Relaxed point defects in ZnAlAsS (Pmn21)

Each is one defect in a periodic cell, named by the atoms that it adds and removes. Nearby atoms may have rearranged, and its site needn't be the most stable one. Unless it was free, the lattice is the bulk crystal's, which may come from another functional.

Zn in place of one As atom (Al12As11S12Zn13, charge -3), relaxed in r2SCAN:
48
Lattice="0 7.7962 -5.5271 0 7.7962 5.5271 11.8028 0 0" pbc="T T T"
As 1.953 8.85 -4.158
As 5.905 8.801 -4.195
As 9.859 8.85 -4.159
Al 1.964 6.792 -2.857
Al 9.842 6.794 -2.855
Al 5.901 6.789 -2.826
Zn 1.951 10.737 -2.673
Zn 5.899 10.716 -2.714
Zn 9.86 10.735 -2.675
As 0.002 6.778 -1.426
As 3.936 6.793 -1.424
As 7.867 6.793 -1.425
S 3.964 2.907 -1.322
S 7.847 2.908 -1.32
S 0.002 2.988 -1.294
S 0.007 10.748 -1.299
S 3.963 10.795 -1.315
S 7.84 10.792 -1.321
Al 0.006 0.893 -0.173
Al 3.905 0.961 -0.059
Al 7.906 0.965 -0.056
Al 0.004 8.818 -0.093
Al 3.921 8.836 -0.085
Al 7.882 8.837 -0.088
Zn 3.926 4.864 0.041
Zn 7.881 4.865 0.042
Zn 0.004 4.893 0.085
Zn 3.903 12.739 0.079
Zn 7.893 12.742 0.07
Zn 11.78 12.832 0.088
As 1.981 8.793 1.314
As 5.903 8.793 1.31
As 9.823 8.8 1.307
S 2.013 4.817 1.389
S 5.903 4.848 1.422
S 9.792 4.819 1.39
S 2.033 12.59 1.535
S 5.901 12.64 1.453
S 9.759 12.589 1.54
Al 1.799 6.761 2.747
Al 5.902 6.79 2.734
Al 10.003 6.768 2.739
Zn 5.907 10.667 2.811
Zn 1.943 10.646 2.856
Zn 9.862 10.642 2.861
Zn 11.798 6.747 4.142
As 3.909 6.781 4.055
As 7.894 6.793 4.054

Zn in place of one As atom (Al12As11S12Zn13, charge -2, atomic moments summing to 0.4 μB), relaxed in r2SCAN:
48
Lattice="0 7.7962 -5.5271 0 7.7962 5.5271 11.8028 0 0" pbc="T T T"
As 1.917 8.799 -4.193
As 5.875 8.788 -4.21
As 9.79 8.889 -4.101
Al 1.964 6.772 -2.844
Al 5.901 6.787 -2.828
Al 9.839 6.799 -2.847
Zn 1.963 10.674 -2.694
Zn 5.881 10.694 -2.718
Zn 9.848 10.788 -2.638
As 3.937 6.788 -1.419
As 7.865 6.795 -1.422
As 11.802 6.778 -1.423
S 3.96 2.901 -1.319
S 7.86 2.946 -1.312
S 11.771 2.968 -1.3
S 0.028 10.767 -1.307
S 3.945 10.752 -1.311
S 7.821 10.799 -1.319
Al 3.882 0.944 -0.078
Al 11.684 0.942 -0.097
Al 7.882 0.995 -0.059
Al 0.01 8.829 -0.108
Al 3.92 8.809 -0.054
Al 7.858 8.84 -0.095
Zn 3.953 4.858 0.034
Zn 7.883 4.893 0.068
Zn 11.786 4.877 0.063
Zn 3.94 12.706 0.073
Zn 0.194 12.796 0.103
Zn 7.916 12.752 0.067
As 1.956 8.755 1.337
As 5.904 8.803 1.337
As 9.823 8.872 1.271
S 2.003 4.748 1.355
S 5.906 4.841 1.437
S 9.818 4.867 1.423
S 5.924 12.645 1.442
S 9.823 12.637 1.483
S 2.082 12.552 1.569
Al 1.759 6.652 2.657
Al 5.903 6.784 2.736
Al 10.034 6.879 2.658
Zn 5.917 10.692 2.823
Zn 9.839 10.713 2.831
Zn 1.939 10.6 2.889
As 3.863 6.75 4.043
As 7.942 6.815 4.05
Zn 11.796 6.766 4.198

Al in place of one S atom (Al13As12S11Zn12, charge +1), relaxed in r2SCAN:
48
Lattice="0 7.7962 -5.5271 0 7.7962 5.5271 11.8028 0 0" pbc="T T T"
As 1.987 8.712 -4.205
As 5.899 8.812 -4.203
As 9.873 8.919 -4.09
Al 1.988 6.665 -2.886
Al 5.875 6.793 -2.837
Zn 9.445 10.967 -2.792
Al 9.82 6.862 -2.748
Zn 5.777 10.698 -2.729
Zn 1.938 10.322 -2.421
As 0.049 6.604 -1.449
As 3.915 6.713 -1.408
As 7.829 6.853 -1.422
S 0.012 2.942 -1.336
S 3.942 2.946 -1.324
S 7.916 2.98 -1.336
S 3.936 10.676 -1.257
Al 11.389 10.758 -1.265
S 7.665 10.854 -1.321
Al 0.414 8.571 -0.154
Al 3.955 0.988 -0.1
Al 7.9 8.892 -0.117
Al 0.009 1.052 -0.049
Al 7.895 1.068 -0.044
Zn 7.8 4.931 0.003
Al 4.054 8.73 -0.039
Zn 7.848 12.792 0.042
Zn 0.071 4.791 0.136
Zn 3.884 4.833 0.129
Zn 3.958 12.629 0.091
Zn 11.64 12.995 0.194
As 10.029 8.991 1.089
S 9.789 4.978 1.335
S 5.892 4.842 1.445
As 2.152 8.697 1.448
As 6.004 8.807 1.372
S 1.91 12.534 1.36
S 5.914 12.644 1.456
S 9.748 12.734 1.505
S 1.932 4.651 1.6
Al 9.885 6.926 2.563
Al 2.044 6.648 2.747
Al 5.947 6.782 2.707
Zn 1.972 10.66 2.84
Zn 5.924 10.708 2.843
Zn 9.873 10.723 2.792
As 0.005 6.873 4.042
As 3.997 6.72 4.14
As 7.963 6.884 4.06

Al in place of one S atom (Al13As12S11Zn12, charge +3), relaxed in r2SCAN:
48
Lattice="0 7.7962 -5.5271 0 7.7962 5.5271 11.8028 0 0" pbc="T T T"
As 1.934 8.768 -4.167
As 9.861 8.757 -4.173
As 5.898 8.867 -4.121
Zn 2.356 10.779 -2.856
Al 2.037 6.709 -2.77
Al 9.752 6.704 -2.771
Al 5.898 6.803 -2.825
Zn 9.507 10.771 -2.822
Zn 5.911 10.773 -2.657
Al 11.797 9.248 -2.51
As 3.965 6.823 -1.381
As 7.828 6.814 -1.376
As 11.795 6.761 -1.423
S 3.925 3.011 -1.281
S 7.872 3.007 -1.282
S 11.8 2.994 -1.304
S 3.977 10.801 -1.262
S 7.841 10.796 -1.266
Al 11.8 1.023 -0.172
Al 4.017 1.07 -0.092
Al 7.782 1.07 -0.088
Al 3.965 8.837 -0.04
Al 7.837 8.834 -0.039
Zn 3.993 4.934 0.091
Zn 7.821 4.924 0.101
Al 11.798 8.752 0.074
Zn 3.962 12.743 0.109
Zn 7.833 12.735 0.109
Zn 0.004 4.832 0.157
Zn 11.795 13.054 0.354
S 1.982 4.886 1.444
As 9.802 8.848 1.366
As 1.997 8.857 1.36
As 5.901 8.861 1.39
S 5.904 4.881 1.498
S 9.832 4.876 1.452
S 1.977 12.618 1.466
S 9.816 12.611 1.47
S 5.899 12.661 1.473
Al 2.005 6.827 2.716
Al 5.903 6.838 2.729
Al 9.797 6.819 2.72
Zn 1.98 10.708 2.886
Zn 5.898 10.75 2.867
Zn 9.816 10.702 2.888
As 0.001 6.772 4.067
As 3.932 6.824 4.148
As 7.87 6.821 4.155

Al in place of one S atom (Al13As12S11Zn12, charge +5), relaxed in r2SCAN:
48
Lattice="0 7.7962 -5.5271 0 7.7962 5.5271 11.8028 0 0" pbc="T T T"
As 1.965 8.806 -4.187
As 9.83 8.789 -4.2
As 5.898 8.914 -4.084
Zn 2.502 10.829 -2.934
Zn 9.327 10.818 -2.93
Al 2.13 6.691 -2.767
Al 9.667 6.68 -2.768
Al 5.9 6.816 -2.847
Al 11.791 8.692 -2.845
Zn 5.913 10.824 -2.62
As 4.004 6.839 -1.362
As 7.795 6.837 -1.361
As 11.799 6.752 -1.418
S 0.002 3.037 -1.327
S 3.934 3.041 -1.288
S 7.866 3.041 -1.286
S 3.988 10.824 -1.246
S 7.835 10.819 -1.246
Al 0.003 1.048 -0.244
Al 4.115 1.095 -0.152
Al 7.677 1.094 -0.156
Al 7.814 8.85 -0.045
Al 3.989 8.853 -0.047
Zn 4.021 4.943 0.087
Zn 7.779 4.942 0.09
Zn 3.976 12.746 0.133
Zn 7.826 12.744 0.13
Zn 0.005 4.677 0.286
Al 11.799 8.446 0.376
Zn 0.001 13.11 0.387
S 2.002 4.926 1.432
S 9.805 4.917 1.431
As 2.048 8.882 1.398
As 5.899 8.89 1.402
As 9.75 8.878 1.404
S 5.902 4.9 1.51
S 1.984 12.634 1.466
S 9.819 12.625 1.464
S 5.901 12.674 1.476
Al 5.898 6.861 2.71
Al 2.04 6.841 2.753
Al 9.765 6.833 2.752
Zn 9.804 10.747 2.905
Zn 1.998 10.75 2.898
Zn 5.9 10.783 2.86
As 0.001 6.769 4.06
As 3.956 6.821 4.182
As 7.843 6.82 4.178

Al in place of one S atom (Al13As12S11Zn12, charge -1), relaxed in r2SCAN:
48
Lattice="0 7.7962 -5.5271 0 7.7962 5.5271 11.8028 0 0" pbc="T T T"
As 2.003 8.789 -4.278
As 5.896 8.826 -4.26
As 9.808 8.848 -4.263
Al 5.893 6.84 -2.888
Al 1.967 6.867 -2.807
Al 9.838 6.925 -2.784
Zn 9.764 10.82 -2.791
Zn 1.951 10.621 -2.665
Zn 5.888 10.689 -2.718
Al 11.746 11.454 -1.663
As 7.823 6.896 -1.457
As 3.964 6.852 -1.443
As 0.013 7.07 -1.385
S 0.004 2.914 -1.308
S 3.985 2.963 -1.317
S 7.823 2.968 -1.324
S 3.991 10.735 -1.33
S 7.794 10.785 -1.349
Al 0 0.871 -0.101
Al 3.948 0.976 -0.147
Al 7.86 0.989 -0.135
Al 7.883 8.878 -0.063
Zn 3.963 4.94 0
Zn 0.022 5.015 -0.029
Zn 7.788 4.967 -0.044
Al 3.97 8.833 -0.045
Al 0.089 9.3 -0.03
Zn 3.924 12.662 0.052
Zn 7.894 12.698 0.05
Zn 11.762 12.11 0.644
S 9.753 4.92 1.204
S 2.015 4.835 1.293
As 9.88 8.862 1.338
S 5.893 4.836 1.4
As 2.003 8.816 1.389
As 5.932 8.814 1.36
S 5.904 12.662 1.43
S 2.054 12.649 1.599
S 9.73 12.703 1.634
Al 1.959 6.699 2.626
Al 9.869 6.741 2.595
Al 5.915 6.758 2.665
Zn 5.902 10.724 2.807
Zn 2.016 10.669 2.913
Zn 9.794 10.683 2.9
As 7.9 6.766 4.041
As 0.006 6.437 4.078
As 3.934 6.737 4.05

Al in place of one S atom (Al13As12S11Zn12, charge -3), relaxed in r2SCAN:
48
Lattice="0 7.7962 -5.5271 0 7.7962 5.5271 11.8028 0 0" pbc="T T T"
As 1.991 8.816 -4.252
As 5.9 8.821 -4.247
As 9.806 8.826 -4.248
Al 5.902 6.838 -2.855
Al 1.964 6.858 -2.806
Al 9.841 6.863 -2.807
Zn 1.924 10.711 -2.677
Zn 5.902 10.665 -2.671
Zn 9.882 10.723 -2.674
As 0.002 6.759 -1.4
As 3.963 6.869 -1.433
As 7.842 6.875 -1.431
Al 0.004 10.895 -1.373
S 3.942 2.947 -1.324
S -0.001 2.963 -1.326
S 7.861 2.954 -1.325
S 4.007 10.73 -1.304
S 7.798 10.758 -1.305
Al 3.921 0.961 -0.12
Al 7.88 0.968 -0.121
Al 11.798 0.987 -0.13
Al 0.007 8.854 -0.083
Zn 3.948 4.94 -0.002
Zn 7.858 4.945 0.001
Al 3.918 8.837 -0.015
Al 7.888 8.853 -0.022
Zn 0.002 4.877 0.058
Zn 3.921 12.637 0.098
Zn 7.874 12.653 0.108
Zn 11.801 12.554 0.241
S 2.041 4.867 1.331
S 9.764 4.879 1.332
S 5.901 4.813 1.403
As 1.974 8.737 1.414
As 9.833 8.749 1.406
As 5.905 8.794 1.377
S 5.898 12.64 1.494
S 2.068 12.687 1.568
S 9.738 12.694 1.564
Al 1.947 6.705 2.724
Al 5.901 6.732 2.681
Al 9.849 6.717 2.721
Zn 1.948 10.683 2.812
Zn 9.854 10.691 2.812
Zn 5.901 10.688 2.857
As 3.952 6.707 4.098
As 7.847 6.714 4.099
As 11.797 6.716 4.167

Al in place of one S atom (Al13As12S11Zn12, charge +4, atomic moments summing to 0.4 μB), relaxed in r2SCAN:
48
Lattice="0 7.7962 -5.5271 0 7.7962 5.5271 11.8028 0 0" pbc="T T T"
As 1.943 8.779 -4.171
As 9.861 8.772 -4.173
As 5.902 8.891 -4.1
Zn 2.422 10.797 -2.9
Zn 9.387 10.792 -2.9
Al 2.088 6.699 -2.773
Al 9.71 6.695 -2.772
Al 5.899 6.808 -2.838
Al 11.801 8.973 -2.608
Zn 5.903 10.801 -2.637
As 11.799 6.725 -1.435
As 3.985 6.829 -1.371
As 7.812 6.826 -1.37
S 0.001 3.012 -1.314
S 3.931 3.022 -1.285
S 7.874 3.02 -1.283
S 3.976 10.811 -1.255
S 7.831 10.808 -1.257
Al 0.002 1.037 -0.192
Al 4.062 1.082 -0.112
Al 7.742 1.081 -0.111
Al 3.979 8.844 -0.044
Al 7.824 8.842 -0.043
Zn 4.004 4.935 0.089
Zn 7.799 4.933 0.091
Zn 3.971 12.746 0.114
Zn 7.831 12.744 0.114
Zn 0.005 4.762 0.214
Al -0.001 8.587 0.201
Zn 11.801 13.099 0.38
S 1.99 4.904 1.439
S 9.817 4.9 1.438
As 2.024 8.871 1.378
As 5.9 8.875 1.395
As 9.778 8.868 1.38
S 5.902 4.893 1.503
S 1.984 12.628 1.462
S 9.817 12.622 1.463
S 5.901 12.667 1.47
Al 2.019 6.833 2.732
Al 9.785 6.828 2.732
Al 5.901 6.851 2.719
Zn 1.989 10.734 2.892
Zn 9.814 10.73 2.894
Zn 5.903 10.765 2.862
As 0 6.777 4.066
As 3.942 6.827 4.162
As 7.86 6.827 4.163

Al in place of one S atom (Al13As12S11Zn12, charge -2, atomic moments summing to 0.4 μB), loosely relaxed in r2SCAN:
48
Lattice="0 7.7962 -5.5271 0 7.7962 5.5271 11.8028 0 0" pbc="T T T"
As 1.994 8.831 -4.291
As 5.903 8.84 -4.269
As 9.811 8.836 -4.288
Al 5.899 6.855 -2.882
Al 1.961 6.898 -2.82
Al 9.842 6.905 -2.813
Zn 2.005 10.719 -2.722
Zn 5.906 10.697 -2.714
Zn 9.814 10.745 -2.742
As 3.96 6.886 -1.451
As 7.837 6.89 -1.453
Al 0.003 10.993 -1.55
As 0.002 6.933 -1.388
S 0.002 2.972 -1.341
S 3.961 2.98 -1.328
S 7.843 2.978 -1.331
S 4.02 10.764 -1.331
S 7.792 10.781 -1.332
Al -0.001 0.955 -0.157
Al 3.936 0.983 -0.147
Al 7.87 0.983 -0.147
Al 7.876 8.873 -0.056
Zn 0.015 4.955 -0.003
Zn 3.954 4.966 -0.002
Zn 7.852 4.961 -0.011
Al 3.929 8.863 -0.048
Al 0.01 9.019 0.015
Zn 3.918 12.679 0.066
Zn 7.88 12.683 0.065
Zn 11.787 12.379 0.39
S 2.03 4.898 1.297
S 9.781 4.91 1.281
S 5.903 4.835 1.383
As 1.985 8.792 1.406
As 5.907 8.823 1.352
As 9.822 8.799 1.395
S 5.895 12.667 1.455
S 2.054 12.699 1.563
S 9.737 12.703 1.574
Al 1.941 6.727 2.692
Al 9.866 6.732 2.687
Al 5.904 6.76 2.651
Zn 5.899 10.726 2.821
Zn 9.815 10.712 2.849
Zn 1.988 10.713 2.852
As -0.001 6.628 4.148
As 3.949 6.741 4.061
As 7.858 6.742 4.059

Al in place of one Zn atom (Al13As12S12Zn11, charge +1), relaxed in r2SCAN:
48
Lattice="0 7.7962 -5.5271 0 7.7962 5.5271 11.8028 0 0" pbc="T T T"
As 1.968 8.8 -4.175
As 5.898 8.806 -4.188
As 9.829 8.8 -4.176
Al 1.986 6.768 -2.831
Al 5.899 6.783 -2.836
Al 9.811 6.768 -2.831
Zn 1.955 10.666 -2.666
Zn 5.897 10.692 -2.693
Zn 9.84 10.666 -2.667
As 3.934 6.79 -1.414
As 7.862 6.79 -1.413
As 11.8 6.771 -1.403
S 3.935 2.952 -1.308
S 7.862 2.951 -1.309
S 11.8 3.003 -1.279
S 3.923 10.76 -1.328
S 7.872 10.76 -1.328
S 11.799 10.755 -1.308
Al 3.935 0.995 -0.07
Al 7.863 0.995 -0.071
Al 3.934 8.82 -0.068
Al 7.863 8.821 -0.069
Al 11.8 0.997 -0.032
Zn 3.967 4.886 0.044
Zn 7.832 4.886 0.044
Al 11.801 8.826 -0.038
Al 11.801 4.866 0.09
Zn 3.943 12.683 0.068
Zn 7.85 12.682 0.071
Zn 11.798 12.694 0.08
As 5.899 8.814 1.339
As 9.832 8.826 1.35
S 1.908 4.835 1.418
S 5.899 4.827 1.446
S 9.889 4.836 1.418
As 1.966 8.828 1.351
S 1.966 12.631 1.443
S 9.829 12.631 1.444
S 5.896 12.628 1.452
Al 1.956 6.813 2.704
Al 5.898 6.784 2.683
Al 9.84 6.812 2.704
Zn 2.006 10.721 2.836
Zn 5.898 10.697 2.833
Zn 9.792 10.718 2.835
As 3.929 6.771 4.093
As 7.866 6.769 4.094
As 11.799 6.794 4.112

S in place of one As atom (Al24As23S25Zn24, charge +1), relaxed in r2SCAN:
96
Lattice="0 7.7962 -11.0541 0 -7.7962 -11.0541 -11.8028 7.7962 0" pbc="T T T"
As -1.971 1.009 -20.765
S -5.882 4.836 -20.663
Al -9.822 6.785 -19.404
Zn -5.902 2.906 -19.277
Zn -1.986 2.894 -19.272
As 0 -1.013 -18.009
As -7.84 6.784 -18.003
S -7.862 2.966 -17.894
S -3.942 2.958 -17.896
Al -3.942 1.01 -16.65
Al 0.001 1.012 -16.648
Al -7.861 8.809 -16.649
Zn 0.001 -2.908 -16.509
Zn -7.855 4.897 -16.5
Zn -3.95 4.878 -16.508
As -1.968 1.013 -15.251
As -5.903 1.006 -15.233
S -1.952 4.859 -15.158
As -9.835 8.81 -15.248
S -1.97 -2.958 -15.147
S -9.833 4.836 -15.144
S -5.893 4.833 -15.122
Al -5.9 -1.017 -13.876
Al -1.968 -1.012 -13.896
Al -9.836 6.783 -13.896
Al -5.902 6.781 -13.878
Al -1.966 6.784 -13.865
Zn -9.851 2.902 -13.763
Zn -1.957 2.901 -13.755
Zn -5.898 2.898 -13.733
Zn -9.847 10.699 -13.749
As -7.866 -1.016 -12.469
As -3.924 -1.013 -12.476
As -0.001 -1.007 -12.491
As -7.878 6.784 -12.478
As -3.937 6.783 -12.471
As 0 6.784 -12.465
S 0 -4.844 -12.374
S -7.887 2.956 -12.377
S -3.918 2.954 -12.366
S -0.002 2.969 -12.368
S -7.881 10.753 -12.365
Al -0.001 -6.782 -11.114
Al -7.868 1.014 -11.121
Al -3.925 1.004 -11.118
Al 0 1.015 -11.142
Al -7.878 8.801 -11.119
Al -3.935 8.812 -11.122
Zn -3.911 -2.902 -10.979
Zn -11.8 4.893 -11.01
Zn -7.889 4.892 -10.984
Zn -3.943 4.887 -10.978
Zn -0.002 4.893 -10.966
Zn -7.86 12.684 -10.971
As -9.833 1.01 -9.71
As -5.893 1.012 -9.718
As -1.942 1.013 -9.695
As -9.861 8.808 -9.695
As -5.911 8.809 -9.719
S -1.926 -2.939 -9.574
S -5.919 4.835 -9.613
S -1.974 4.841 -9.6
S -9.874 4.857 -9.573
S -9.832 12.637 -9.599
Al -5.876 -1.013 -8.369
Al -1.96 -0.997 -8.356
Al -9.842 6.799 -8.356
Al -5.929 6.782 -8.374
Al -1.981 6.785 -8.35
Zn -9.817 2.895 -8.215
Zn -5.902 2.907 -8.223
Zn -1.985 2.922 -8.213
Zn -9.818 10.716 -8.212
S 0 -0.986 -6.961
As -3.964 6.784 -6.954
S 0 -4.812 -6.859
As -3.898 -1.01 -6.935
S 0 2.932 -6.856
As -7.903 6.786 -6.935
S -7.861 2.962 -6.84
S -3.942 2.966 -6.841
Al -3.946 1.026 -5.596
Al -0.001 1.023 -5.589
Al -7.857 8.822 -5.596
Zn -3.947 4.898 -5.452
Zn -11.799 4.835 -5.427
Zn -7.853 4.882 -5.449
As -5.9 1.008 -4.179
As -1.963 0.986 -4.207
As -9.84 8.782 -4.207
S -5.907 4.834 -4.069
S -9.848 4.857 -4.098
Al -9.836 6.784 -2.81
Zn -5.898 2.9 -2.678
Zn -1.95 2.908 -2.712
S -3.911 2.959 -1.321

As in place of one S atom (Al24As25S23Zn24, charge -1), relaxed in r2SCAN:
96
Lattice="0 7.7962 -11.0541 0 -7.7962 -11.0541 -11.8028 7.7962 0" pbc="T T T"
As -1.987 1.017 -20.773
S -5.911 4.835 -20.646
Al -9.842 6.795 -19.408
Zn -5.918 2.898 -19.259
Zn -1.948 2.92 -19.256
As 0 -1.031 -17.994
As -7.871 6.789 -17.996
S -7.89 2.957 -17.89
S -3.975 2.959 -17.898
Al -3.928 1.026 -16.644
Al 0 1.003 -16.631
Al -7.877 8.82 -16.642
Zn -0.002 -2.905 -16.507
Zn -7.875 4.893 -16.502
Zn -3.928 4.878 -16.503
As -5.905 1.008 -15.242
As -1.978 0.983 -15.215
As -9.826 8.781 -15.212
S -1.966 -2.963 -15.12
S -9.84 4.831 -15.12
S -5.908 4.833 -15.132
S -1.987 4.862 -15.1
Al -5.901 -1.015 -13.891
Al -1.98 -1.018 -13.865
Al -9.824 6.776 -13.866
Al -5.903 6.782 -13.891
Al -1.975 6.787 -13.863
Zn -1.966 2.902 -13.758
Zn -9.839 10.701 -13.752
Zn -9.839 2.902 -13.73
Zn -5.901 2.899 -13.741
As -7.853 -1.012 -12.472
As -3.95 -1.013 -12.468
As 0 -1.014 -12.47
As -7.854 6.781 -12.468
As -3.951 6.786 -12.473
As -0.001 6.792 -12.464
S -0.003 -4.832 -12.357
S -7.861 2.957 -12.36
S -3.935 2.957 -12.364
S -0.002 2.96 -12.366
S -7.867 10.753 -12.364
Al -0.001 -6.78 -11.097
Al -7.863 1.003 -11.117
Al -3.933 1.011 -11.116
Al 0 1.012 -11.121
Al -7.872 8.806 -11.116
Al -3.941 8.799 -11.116
Zn -3.951 -2.902 -10.978
Zn -0.003 -2.898 -10.959
Zn -7.854 4.895 -10.973
Zn -3.934 4.893 -10.978
Zn 0 4.894 -10.976
Zn -7.868 12.688 -10.975
As -9.816 1.014 -9.719
As -5.895 1.011 -9.704
As -1.965 1.007 -9.71
As -9.838 8.804 -9.708
As -5.909 8.805 -9.706
S -1.997 -2.938 -9.632
S -5.891 4.834 -9.591
S -1.969 4.842 -9.604
S -9.81 4.854 -9.63
S -9.834 12.635 -9.602
Al -1.957 -1.023 -8.353
Al -9.846 6.772 -8.353
Al -1.961 6.797 -8.355
Al -5.901 -1.012 -8.345
Al -5.903 6.784 -8.344
Zn -9.854 2.914 -8.198
Zn -5.885 2.9 -8.199
Zn -1.953 2.905 -8.221
Zn -9.851 10.7 -8.214
As 0 -4.798 -6.851
As -3.929 -1.016 -6.943
As 0 -0.991 -6.934
As -7.874 6.779 -6.942
As -3.932 6.791 -6.943
S -7.827 2.958 -6.84
S -3.911 2.958 -6.837
S -0.002 2.963 -6.832
Al -3.926 1.009 -5.591
Al 0 1.015 -5.6
Al -7.877 8.805 -5.59
Zn -3.928 4.895 -5.452
Zn -0.004 -2.911 -5.438
Zn -7.879 4.878 -5.445
As -5.898 1.008 -4.189
As -1.964 1.009 -4.177
As -9.84 8.807 -4.175
S -5.896 4.834 -4.08
S -9.819 4.862 -4.043
Al -9.829 6.788 -2.809
Zn -5.902 2.899 -2.689
Zn -1.969 2.901 -2.681
S -3.943 2.955 -1.308

Zn in place of one Al atom (Al23As24S24Zn25, charge -1), relaxed in r2SCAN:
96
Lattice="0 7.7962 -11.0541 0 -7.7962 -11.0541 -11.8028 7.7962 0" pbc="T T T"
As -1.963 1.01 -20.771
S -5.902 4.838 -20.658
Al -9.825 6.811 -19.422
Zn -5.909 2.9 -19.271
Zn -1.986 2.878 -19.281
As 0 -1.009 -18.011
As -7.861 6.781 -17.998
S -7.871 2.958 -17.889
S -3.955 2.964 -17.886
S -0.003 2.963 -17.898
Al -3.939 1.011 -16.651
Al 0 1.014 -16.66
Al -7.867 8.809 -16.65
Zn -0.001 -2.893 -16.509
Zn -7.858 4.895 -16.502
Zn -3.947 4.894 -16.508
As -5.9 1.008 -15.235
As -1.968 1.011 -15.246
As -9.837 8.807 -15.243
S -1.977 -2.949 -15.144
S -9.828 4.845 -15.145
S -5.901 4.836 -15.12
S -1.981 4.832 -15.149
Al -5.906 -1.013 -13.874
Al -1.968 -1.011 -13.889
Al -9.836 6.783 -13.889
Al -5.898 6.784 -13.873
Al -1.947 6.77 -13.876
Zn -1.962 2.907 -13.752
Zn -9.869 2.914 -13.732
Zn -5.904 2.899 -13.734
Zn -9.841 10.703 -13.746
As -7.873 -1.003 -12.475
As -3.932 -1.009 -12.474
As -0.001 -0.999 -12.482
As -7.872 6.787 -12.473
As -3.931 6.795 -12.475
As -0.001 6.778 -12.487
S -0.001 2.949 -12.37
S -11.802 3.001 -12.404
S -7.867 2.956 -12.367
S -3.926 2.957 -12.369
S -7.874 10.754 -12.368
Zn -11.8 0.997 -11.133
Al -7.883 1.015 -11.095
Al -3.921 1.013 -11.118
Al -0.001 1.013 -11.125
Al -7.883 8.81 -11.116
Al -3.92 8.812 -11.094
Zn -3.929 -2.91 -10.979
Zn -0.001 -2.925 -11.016
Zn -7.874 4.885 -10.977
Zn -3.929 4.901 -10.984
Zn -11.8 12.704 -11.006
Zn -7.873 12.696 -10.98
As -9.837 1.009 -9.715
As -5.886 1.011 -9.718
As -1.958 1.012 -9.704
As -9.846 8.808 -9.703
As -5.918 8.807 -9.718
S -1.965 -2.956 -9.604
S -9.84 4.838 -9.604
S -5.9 4.839 -9.604
S -1.966 4.844 -9.604
S -9.835 12.638 -9.6
Al -5.9 -1.008 -8.358
Al -1.966 -1.019 -8.357
Al -9.839 6.776 -8.357
Al -5.905 6.788 -8.358
Al -1.977 6.812 -8.369
Zn -9.824 2.876 -8.225
Zn -5.896 2.9 -8.217
Zn -1.962 2.916 -8.219
Zn -9.84 10.711 -8.214
As -3.935 -1.006 -6.949
As -0.001 -1.007 -6.945
As -7.87 6.787 -6.947
As -3.943 6.781 -6.947
S -7.851 2.965 -6.831
S -3.932 2.957 -6.838
S 0 2.958 -6.836
Al -3.929 1.013 -5.585
Al 0 1.013 -5.58
Al -7.874 8.807 -5.586
Zn -0.001 -2.91 -5.454
Zn -3.944 4.895 -5.454
Zn -7.857 4.893 -5.448
As -5.904 1.008 -4.182
As -1.97 1.009 -4.177
As -9.833 8.806 -4.177
S -9.825 4.831 -4.092
S -5.9 4.835 -4.066
Al -9.857 6.771 -2.821
Zn -5.896 2.898 -2.68
Zn -1.931 2.915 -2.68
S -3.933 2.957 -1.314
